Relaxed crystal structures

Be2SeS (I-42d), relaxed in r2SCAN:
{"group": "I-42d", "cell": {"a": 5.023, "c": 10.029}, "sites": [["Be", "8d", 0.2681, 0.25, 0.125], ["Se", "4a", 0, 0, 0], ["S", "4b", 0, 0, 0.5]]}

Mg2SeS (P-6m2), relaxed in r2SCAN:
{"group": "P-6m2", "cell": {"a": 3.739, "c": 6.279}, "sites": [["Mg", "2g", 0, 0, 0.2569], ["Se", "1c", "1/3", "2/3", 0], ["S", "1f", "2/3", "1/3", 0.5]]}

Ca2SeS (P-6m2), relaxed in r2SCAN:
{"group": "P-6m2", "cell": {"a": 4.042, "c": 7.032}, "sites": [["Ca", "2g", 0, 0, 0.2569], ["Se", "1c", "1/3", "2/3", 0], ["S", "1f", "2/3", "1/3", 0.5]]}

Mg2SeS (Pmmn), relaxed in r2SCAN:
{"group": "Pmmn", "origin": 2, "cell": {"a": 3.739, "b": 6.267, "c": 6.485}, "sites": [["Mg", "4e", 0.25, 0.0022, 0.2603], ["Se", "2a", 0.25, 0.25, 0.9144], ["S", "2b", 0.25, 0.75, 0.5806]]}

Ca2SeS (Pmmn), relaxed in r2SCAN:
{"group": "Pmmn", "origin": 2, "cell": {"a": 4.042, "b": 7.023, "c": 7.006}, "sites": [["Ca", "4e", 0.25, 0.0027, 0.2585], ["Se", "2a", 0.25, 0.25, 0.9153], ["S", "2b", 0.25, 0.75, 0.5816]]}

Mg2SeS (Pmma), relaxed in r2SCAN:
{"group": "Pmma", "cell": {"a": 5.444, "b": 4.376, "c": 7.627}, "sites": [["Mg", "2e", 0.25, 0, 0.3429], ["Mg", "2f", 0.25, 0.5, 0.8217], ["S", "2e", 0.25, 0, 0.6641], ["Se", "2f", 0.25, 0.5, 0.1663]]}

Mg2SeS (I-42d), relaxed in r2SCAN:
{"group": "I-42d", "cell": {"a": 5.798, "c": 11.571}, "sites": [["Mg", "8d", 0.2659, 0.25, 0.125], ["Se", "4a", 0, 0, 0], ["S", "4b", 0, 0, 0.5]]}

Ca2SeS (P63/mmc), relaxed in r2SCAN:
{"group": "P6_3/mmc", "cell": {"a": 4.081, "c": 13.7}, "sites": [["Ca", "4f", "1/3", "2/3", 0.1186], ["S", "2a", 0, 0, 0], ["Se", "2d", "1/3", "2/3", 0.75]]}

SiSF2 (Amm2), relaxed in r2SCAN:
{"group": "Amm2", "cell": {"a": 3.301, "b": 8.784, "c": 5.205}, "sites": [["Si", "2a", 0, 0, 0], ["S", "2b", 0.5, 0, 0.7489], ["F", "4d", 0, 0.1418, 0.1871]]}

Mg2SeS (Pmc21), relaxed in r2SCAN:
{"group": "Pmc2_1", "cell": {"a": 4.118, "b": 7.132, "c": 6.624}, "sites": [["Mg", "2a", 0, 0.343, 0.008], ["Mg", "2b", 0.5, 0.8245, 0.9889], ["S", "2a", 0, 0.3352, 0.3786], ["Se", "2b", 0.5, 0.8306, 0.3776]]}

Mg2SeS (P63/mmc), relaxed in r2SCAN:
{"group": "P6_3/mmc", "cell": {"a": 3.76, "c": 12.379}, "sites": [["Mg", "4f", "1/3", "2/3", 0.1194], ["S", "2a", 0, 0, 0], ["Se", "2d", "1/3", "2/3", 0.75]]}
